Relaxed crystal structures

Rb2LiFeMo3O12 (Pnma), relaxed in r2SCAN+U:
{"group": "Pnma", "cell": {"a": 24.343, "b": 5.853, "c": 8.544}, "sites": [["Rb", "4c", 0.0814, 0.25, 0.0532], ["Rb", "4c", 0.2887, 0.25, 0.8663], ["Li", "4c", 0.2074, 0.25, 0.1787], ["Fe", "4c", 0.4413, 0.25, 0.1968], ["Mo", "4c", 0.1397, 0.25, 0.5487], ["Mo", "4c", 0.3216, 0.25, 0.435], ["Mo", "4c", 0.4792, 0.25, 0.7984], ["O", "4c", 0.1554, 0.25, 0.3474], ["O", "4c", 0.2006, 0.25, 0.6512], ["O", "4c", 0.278, 0.25, 0.2724], ["O", "4c", 0.3935, 0.25, 0.3813], ["O", "4c", 0.4103, 0.25, 0.7532], ["O", "4c", 0.4895, 0.25, 0.003], ["O", "8d", 0.0093, 0.501, 0.7886], ["O", "8d", 0.1027, 0.5036, 0.5983], ["O", "8d", 0.1912, 0.5044, 0.0476]]}

LiFeO2 (Pna21), relaxed in r2SCAN+U:
{"group": "Pna2_1", "cell": {"a": 5.485, "b": 6.371, "c": 5.055}, "sites": [["Fe", "4a", 0.0851, 0.1263, 0], ["Li", "4a", 0.4179, 0.1243, 0.496], ["O", "4a", 0.4106, 0.1354, 0.8896], ["O", "4a", 0.0736, 0.1145, 0.3714]]}

LiFe5O8 (P4332), relaxed in r2SCAN+U:
{"group": "P4_332", "cell": {"a": 8.344}, "sites": [["Li", "4b", 0.625, 0.625, 0.625], ["Fe", "12d", 0.125, 0.3676, 0.8824], ["Fe", "8c", 0.9979, 0.9979, 0.9979], ["O", "8c", 0.3845, 0.3845, 0.3845], ["O", "24e", 0.1176, 0.1277, 0.3834]]}

Li2FeO4 (R-3), relaxed in r2SCAN+U:
{"group": "R-3", "cell": {"a": 13.897, "c": 9.302}, "sites": [["Fe", "18f", 0.1987, 0.9874, 0.7505], ["Li", "18f", 0.1925, 0.9801, 0.4177], ["Li", "18f", 0.1911, 0.9856, 0.0858], ["O", "18f", 0.2193, 0.1144, 0.7494], ["O", "18f", 0.3201, 0.9952, 0.7501], ["O", "18f", 0.13, 0.9261, 0.8972], ["O", "18f", 0.1274, 0.9211, 0.6072]]}

Rb2LiFeO4 (Cmc21), relaxed in r2SCAN+U:
{"group": "Cmc2_1", "cell": {"a": 5.688, "b": 11.756, "c": 7.864}, "sites": [["Rb", "4a", 0, 0.4051, 0.822], ["Rb", "4a", 0, 0.0657, 0.6755], ["Li", "4a", 0, 0.1966, 0.0986], ["Fe", "4a", 0, 0.3109, 0.3818], ["O", "4a", 0, 0.3536, 0.1737], ["O", "4a", 0, 0.1662, 0.3431], ["O", "8b", 0.2304, 0.3697, 0.491]]}

Rb2LiFeO4 (Cmc21), relaxed in PBE0:
{"group": "Cmc2_1", "cell": {"a": 5.702, "b": 11.879, "c": 7.871}, "sites": [["Rb", "4a", 0, 0.4049, 0.822], ["Rb", "4a", 0, 0.067, 0.6768], ["Li", "4a", 0, 0.1966, 0.0998], ["Fe", "4a", 0, 0.3099, 0.3825], ["O", "4a", 0, 0.3522, 0.1772], ["O", "4a", 0, 0.168, 0.3445], ["O", "8b", 0.2275, 0.3672, 0.4904]]}

Rb2FeO4 (Pnma), relaxed in r2SCAN+U:
{"group": "Pnma", "cell": {"a": 8.01, "b": 6, "c": 10.621}, "sites": [["Rb", "4c", 0.6647, 0.25, 0.4083], ["Rb", "4c", 0.9831, 0.25, 0.6943], ["Fe", "4c", 0.2352, 0.25, 0.4208], ["O", "4c", 0.0314, 0.25, 0.4113], ["O", "4c", 0.2969, 0.25, 0.5686], ["O", "8d", 0.3106, 0.0267, 0.3518]]}

Rb3LiFeMoO8 (P3m1), relaxed in r2SCAN+U:
{"group": "P3m1", "cell": {"a": 5.967, "c": 7.848}, "sites": [["Li", "1a", 0, 0, 0], ["Rb", "1a", 0, 0, 0.5608], ["Rb", "1b", "1/3", "2/3", 0.9443], ["Rb", "1c", "2/3", "1/3", 0.2535], ["Fe", "1b", "1/3", "2/3", 0.3637], ["Mo", "1c", "2/3", "1/3", 0.8163], ["O", "1b", "1/3", "2/3", 0.5718], ["O", "1c", "2/3", "1/3", 0.5955], ["O", "3d", 0.1852, 0.8148, 0.2854], ["O", "3d", 0.8278, 0.1722, 0.8964]]}

Rb4LiFe2O8 (Pmn21), relaxed in r2SCAN+U:
{"group": "Pmn2_1", "cell": {"a": 5.778, "b": 11.308, "c": 7.949}, "sites": [["Rb", "2a", 0, 0.1308, 0.822], ["Rb", "2a", 0, 0.374, 0.3591], ["Rb", "2a", 0, 0.7919, 0.6742], ["Rb", "2a", 0, 0.6852, 0.195], ["Li", "2a", 0, 0.9459, 0.1028], ["Fe", "2a", 0, 0.0661, 0.3833], ["Fe", "2a", 0, 0.4357, 0.8937], ["O", "2a", 0, 0.1102, 0.1777], ["O", "2a", 0, 0.9155, 0.3447], ["O", "4b", 0.2297, 0.1218, 0.4947], ["O", "2a", 0, 0.3705, 0.7089], ["O", "2a", 0, 0.5807, 0.8748], ["O", "4b", 0.2317, 0.393, 0.9956]]}

Rb10Li4Fe5O20 (Cmc21), relaxed in r2SCAN+U:
{"group": "Cmc2_1", "cell": {"a": 5.719, "b": 57.948, "c": 7.891}, "sites": [["Rb", "4a", 0, 0.0816, 0.8233], ["Rb", "4a", 0, 0.0134, 0.6769], ["Li", "4a", 0, 0.0397, 0.1], ["Fe", "4a", 0, 0.0628, 0.383], ["O", "4a", 0, 0.0716, 0.1758], ["O", "4a", 0, 0.0335, 0.3435], ["O", "8b", 0.2298, 0.0745, 0.4926], ["Rb", "4a", 0, 0.1208, 0.322], ["Rb", "4a", 0, 0.1921, 0.1755], ["Li", "4a", 0, 0.162, 0.5974], ["Fe", "4a", 0, 0.139, 0.8834], ["O", "4a", 0, 0.1304, 0.6757], ["O", "4a", 0, 0.1683, 0.8444], ["O", "8b", 0.2307, 0.1273, 0.9918], ["Rb", "4a", 0, 0.2749, 0.8518], ["Rb", "4a", 0, 0.2132, 0.6913], ["Fe", "4a", 0, 0.2627, 0.3902], ["O", "4a", 0, 0.2751, 0.203], ["O", "4a", 0, 0.2343, 0.3731], ["O", "8b", 0.2334, 0.2713, 0.4921], ["Rb", "4a", 0, 0.3216, 0.3214], ["Rb", "4a", 0, 0.386, 0.1737], ["Li", "4a", 0, 0.3594, 0.6023], ["Fe", "4a", 0, 0.3356, 0.881], ["O", "4a", 0, 0.3271, 0.6738], ["O", "4a", 0, 0.3651, 0.8436], ["O", "8b", 0.2301, 0.3243, 0.9926], ["Rb", "4a", 0, 0.4807, 0.8231], ["Rb", "4a", 0, 0.4123, 0.6767], ["Li", "4a", 0, 0.4388, 0.0996], ["Fe", "4a", 0, 0.4618, 0.3831], ["O", "4a", 0, 0.4706, 0.1759], ["O", "4a", 0, 0.4324, 0.3432], ["O", "8b", 0.2297, 0.4735, 0.4926]]}

Li2FeO3 (C2/m), relaxed in r2SCAN+U:
{"group": "C2/m", "cell": {"a": 4.903, "b": 8.794, "c": 4.957, "beta": 107.45}, "sites": [["Fe", "4g", 0, 0.1633, 0], ["Li", "2b", 0, 0.5, 0], ["Li", "2c", 0, 0, 0.5], ["Li", "4h", 0, 0.6562, 0.5], ["O", "4i", 0.231, 0, 0.2354], ["O", "8j", 0.2661, 0.3237, 0.2257]]}

Rb10Li4Fe5O20 (Cmc21), relaxed in r2SCAN+U:
{"group": "Cmc2_1", "cell": {"a": 28.782, "b": 11.614, "c": 7.888}, "sites": [["Rb", "4a", 0, 0.3423, 0.835], ["Rb", "8b", 0.1998, 0.4036, 0.7916], ["Rb", "8b", 0.3978, 0.4007, 0.7887], ["Rb", "4a", 0, 0.0367, 0.6424], ["Rb", "8b", 0.2015, 0.0657, 0.6433], ["Rb", "8b", 0.4002, 0.0616, 0.6487], ["Li", "8b", 0.2011, 0.1952, 0.0659], ["Li", "8b", 0.3972, 0.201, 0.0757], ["Fe", "4a", 0, 0.3226, 0.3689], ["Fe", "8b", 0.1992, 0.3105, 0.3497], ["Fe", "8b", 0.3968, 0.3161, 0.3509], ["O", "4a", 0, 0.3888, 0.1857], ["O", "8b", 0.1995, 0.3543, 0.1425], ["O", "8b", 0.397, 0.3585, 0.143], ["O", "4a", 0, 0.1826, 0.3464], ["O", "8b", 0.201, 0.1647, 0.31], ["O", "8b", 0.3991, 0.1681, 0.3155], ["O", "8b", 0.0467, 0.3633, 0.4742], ["O", "8b", 0.1529, 0.3685, 0.4582], ["O", "8b", 0.2442, 0.3689, 0.4612], ["O", "8b", 0.3509, 0.3765, 0.4591], ["O", "8b", 0.4423, 0.3745, 0.4544]]}
